Relaxed structures from a DFT study of SiH3N(CH3)2 adsorbed on Mo(111)

They can include metastable forms and reference structures, such as a clean host or a free molecule. Learned potentials proposed many of the starting structures, and made any amorphous part.

A slab (C2H9Mo84NSi), relaxed in rev-vdW-DF2 with the first 42 atoms held:
97
Lattice="11.7814 0 0 -5.8907 10.203 0 0 0 27.5" pbc="T T F"
Mo 9.257 0.486 6
Mo 1.683 1.943 6
Mo 5.891 3.401 6
Mo -1.683 4.859 6
Mo 2.525 6.316 6
Mo 6.732 7.774 6
Mo -0.841 9.231 6
Mo 6.732 0.972 6.909
Mo -0.841 2.429 6.909
Mo 3.366 3.887 6.909
Mo 7.574 5.344 6.909
Mo 0 6.802 6.909
Mo 4.208 8.26 6.909
Mo -3.366 9.717 6.909
Mo 0 0 7.818
Mo 4.208 1.458 7.818
Mo 8.415 2.915 7.818
Mo 0.842 4.373 7.818
Mo 5.049 5.83 7.818
Mo -2.525 7.288 7.818
Mo 1.683 8.745 7.818
Mo 9.257 0.486 8.727
Mo 1.683 1.943 8.727
Mo 5.891 3.401 8.727
Mo -1.683 4.859 8.727
Mo 2.525 6.316 8.727
Mo 6.732 7.774 8.727
Mo -0.841 9.231 8.727
Mo 6.732 0.972 9.636
Mo -0.841 2.429 9.636
Mo 3.366 3.887 9.636
Mo 7.574 5.344 9.636
Mo 0 6.802 9.636
Mo 4.208 8.26 9.636
Mo -3.366 9.717 9.636
Mo 0 0 10.545
Mo 4.208 1.458 10.545
Mo 8.415 2.915 10.545
Mo 0.842 4.373 10.545
Mo 5.049 5.83 10.545
Mo -2.525 7.288 10.545
Mo 1.683 8.745 10.545
Mo 9.254 0.494 11.46
Mo 1.689 1.949 11.467
Mo 5.892 3.395 11.467
Mo -1.683 4.86 11.475
Mo 2.517 6.311 11.458
Mo 6.741 7.773 11.457
Mo -0.849 9.232 11.467
Mo 4.21 8.247 12.316
Mo 6.728 0.961 12.404
Mo -0.84 2.421 12.403
Mo 3.372 3.884 12.401
Mo 7.568 5.337 12.401
Mo 0.001 6.803 12.403
Mo -3.373 9.716 12.402
Mo 1.682 8.742 13.249
Mo 5.883 10.198 13.245
Mo 4.202 1.458 13.305
Mo 8.408 2.917 13.303
Mo 0.837 4.367 13.3
Mo 5.041 5.839 13.25
Mo -2.525 7.285 13.304
Mo 9.244 0.486 14.243
Mo 2.52 6.301 14.23
Mo 6.73 7.761 14.227
Mo 1.654 1.919 14.293
Mo 5.873 3.428 14.293
Mo -1.687 4.858 14.304
Mo -0.829 9.229 14.296
Mo 4.198 8.263 14.932
Mo 6.738 0.949 15.033
Mo -0.846 2.387 15.037
Mo 3.385 3.919 15.032
Mo 7.515 5.357 15.038
Mo 0.028 6.82 15.044
Mo -3.405 9.708 15.038
Mo 4.195 1.458 15.74
Mo 8.402 2.916 15.74
Mo 0.834 4.349 15.737
Mo -2.523 7.283 15.739
Mo 1.703 8.704 15.838
Mo 5.874 10.146 15.834
Mo 5.029 5.858 15.857
Si 4.075 8.518 17.425
H 2.347 8.037 17.456
H 5.704 9.255 17.469
N 4.673 6.835 17.926
H 2.734 5.986 18.131
H 6.715 7.4 18.12
C 3.678 6.04 18.689
C 5.95 6.851 18.684
H 3.797 9.285 18.691
H 4.06 5.018 18.845
H 6.298 5.818 18.847
H 3.489 6.502 19.677
H 5.809 7.335 19.669

A slab (C2H9Mo84NSi), relaxed in rev-vdW-DF2 with the first 42 atoms held:
97
Lattice="11.7814 0 0 -5.8907 10.203 0 0 0 27.5" pbc="T T F"
Mo 9.257 0.486 6
Mo 1.683 1.943 6
Mo 5.891 3.401 6
Mo -1.683 4.859 6
Mo 2.525 6.316 6
Mo 6.732 7.774 6
Mo -0.841 9.231 6
Mo 6.732 0.972 6.909
Mo -0.841 2.429 6.909
Mo 3.366 3.887 6.909
Mo 7.574 5.344 6.909
Mo 0 6.802 6.909
Mo 4.208 8.26 6.909
Mo -3.366 9.717 6.909
Mo 0 0 7.818
Mo 4.208 1.458 7.818
Mo 8.415 2.915 7.818
Mo 0.842 4.373 7.818
Mo 5.049 5.83 7.818
Mo -2.525 7.288 7.818
Mo 1.683 8.745 7.818
Mo 9.257 0.486 8.727
Mo 1.683 1.943 8.727
Mo 5.891 3.401 8.727
Mo -1.683 4.859 8.727
Mo 2.525 6.316 8.727
Mo 6.732 7.774 8.727
Mo -0.841 9.231 8.727
Mo 6.732 0.972 9.636
Mo -0.841 2.429 9.636
Mo 3.366 3.887 9.636
Mo 7.574 5.344 9.636
Mo 0 6.802 9.636
Mo 4.208 8.26 9.636
Mo -3.366 9.717 9.636
Mo 0 0 10.545
Mo 4.208 1.458 10.545
Mo 8.415 2.915 10.545
Mo 0.842 4.373 10.545
Mo 5.049 5.83 10.545
Mo -2.525 7.288 10.545
Mo 1.683 8.745 10.545
Mo 9.255 0.487 11.464
Mo 1.682 1.947 11.467
Mo 5.889 3.407 11.475
Mo -1.69 4.861 11.45
Mo 2.53 6.313 11.468
Mo 6.732 7.769 11.475
Mo -0.842 9.229 11.464
Mo 6.728 0.967 12.388
Mo -0.843 2.432 12.393
Mo 3.373 3.887 12.402
Mo 7.566 5.341 12.384
Mo -0.005 6.791 12.395
Mo 4.214 8.248 12.394
Mo -3.373 9.72 12.392
Mo 11.776 0.002 13.29
Mo 4.201 1.464 13.29
Mo 8.402 2.933 13.272
Mo 0.828 4.372 13.287
Mo 5.067 5.824 13.323
Mo -2.541 7.271 13.275
Mo 1.677 8.735 13.283
Mo -1.722 4.861 14.218
Mo 9.233 0.484 14.254
Mo 1.684 1.979 14.277
Mo 5.936 3.399 14.305
Mo 2.522 6.29 14.27
Mo 6.772 7.758 14.298
Mo -0.875 9.222 14.256
Mo 6.709 0.929 15.007
Mo -0.814 2.391 15.024
Mo 3.359 3.881 15.033
Mo 0.045 6.816 15.023
Mo 4.204 8.256 15.008
Mo -3.385 9.768 15.016
Mo 7.498 5.357 15.195
Mo 4.205 1.453 15.746
Mo 1.694 8.746 15.747
Mo 5.875 10.202 15.748
Mo 8.493 2.744 15.782
Mo 0.781 4.386 15.812
Mo 4.963 5.848 15.782
Mo -2.391 7.411 15.784
Si -1.973 4.91 16.74
H 9.539 3.313 17.24
H -1.617 6.492 17.23
H -0.489 4.623 17.377
N 8.018 5.266 17.489
H 7.362 3.216 17.735
H -3.63 7.424 17.689
C 7.804 6.522 18.235
C 7.342 4.196 18.251
H 6.272 4.438 18.377
H 6.724 6.688 18.397
H 7.806 4.059 19.245
H -3.459 6.503 19.212

A slab (C2H9Mo84NSi), relaxed in rev-vdW-DF2 with the first 42 atoms held:
97
Lattice="11.7814 0 0 -5.8907 10.203 0 0 0 27.5" pbc="T T F"
Mo 9.257 0.486 6
Mo 1.683 1.943 6
Mo 5.891 3.401 6
Mo -1.683 4.859 6
Mo 2.525 6.316 6
Mo 6.732 7.774 6
Mo -0.841 9.231 6
Mo 6.732 0.972 6.909
Mo -0.841 2.429 6.909
Mo 3.366 3.887 6.909
Mo 7.574 5.344 6.909
Mo 0 6.802 6.909
Mo 4.208 8.26 6.909
Mo -3.366 9.717 6.909
Mo 0 0 7.818
Mo 4.208 1.458 7.818
Mo 8.415 2.915 7.818
Mo 0.842 4.373 7.818
Mo 5.049 5.83 7.818
Mo -2.525 7.288 7.818
Mo 1.683 8.745 7.818
Mo 9.257 0.486 8.727
Mo 1.683 1.943 8.727
Mo 5.891 3.401 8.727
Mo -1.683 4.859 8.727
Mo 2.525 6.316 8.727
Mo 6.732 7.774 8.727
Mo -0.841 9.231 8.727
Mo 6.732 0.972 9.636
Mo -0.841 2.429 9.636
Mo 3.366 3.887 9.636
Mo 7.574 5.344 9.636
Mo 0 6.802 9.636
Mo 4.208 8.26 9.636
Mo -3.366 9.717 9.636
Mo 0 0 10.545
Mo 4.208 1.458 10.545
Mo 8.415 2.915 10.545
Mo 0.842 4.373 10.545
Mo 5.049 5.83 10.545
Mo -2.525 7.288 10.545
Mo 1.683 8.745 10.545
Mo 9.251 0.488 11.465
Mo 1.683 1.946 11.469
Mo 5.893 3.401 11.466
Mo -1.683 4.857 11.47
Mo 2.52 6.314 11.467
Mo 6.736 7.772 11.462
Mo -0.844 9.231 11.467
Mo 4.21 8.26 12.314
Mo 6.732 0.966 12.395
Mo -0.845 2.43 12.356
Mo 3.372 3.887 12.397
Mo 7.568 5.335 12.394
Mo 0 6.795 12.402
Mo -3.379 9.715 12.4
Mo 4.201 1.451 13.297
Mo 8.427 2.918 13.308
Mo 0.828 4.358 13.309
Mo 5.041 5.847 13.288
Mo -2.53 7.29 13.296
Mo 1.685 8.739 13.297
Mo 5.87 10.193 13.281
Mo 9.274 0.507 14.242
Mo 6.723 7.769 14.232
Mo 1.653 1.921 14.255
Mo 5.89 3.404 14.28
Mo -1.691 4.855 14.291
Mo 2.518 6.294 14.252
Mo -0.835 9.232 14.282
Mo 6.743 0.957 15.023
Mo 3.378 3.885 15.027
Mo 7.548 5.348 15.041
Mo 0.01 6.796 15.032
Mo 4.191 8.265 14.984
Mo -3.418 9.72 15.032
Mo -0.835 2.389 15.09
Mo 4.202 1.453 15.737
Mo -2.517 7.295 15.734
Mo 8.35 2.919 15.763
Mo 0.862 4.391 15.761
Mo 5.103 5.761 15.845
Mo 1.694 8.742 15.761
Mo -0.005 0.014 15.904
H -0.385 1.737 16.772
Si 4.464 7.977 17.392
H 5.189 6.558 17.665
H -4.429 7.89 17.86
N 5.7 9.207 17.994
H 3.476 7.931 18.536
H 10.05 0.35 18.571
C -4.836 8.642 18.554
H -4.086 9.438 18.69
C 5.106 10.156 18.964
H -0.098 0.798 19.128
H 6.749 8.159 19.53
H 4.911 9.655 19.929
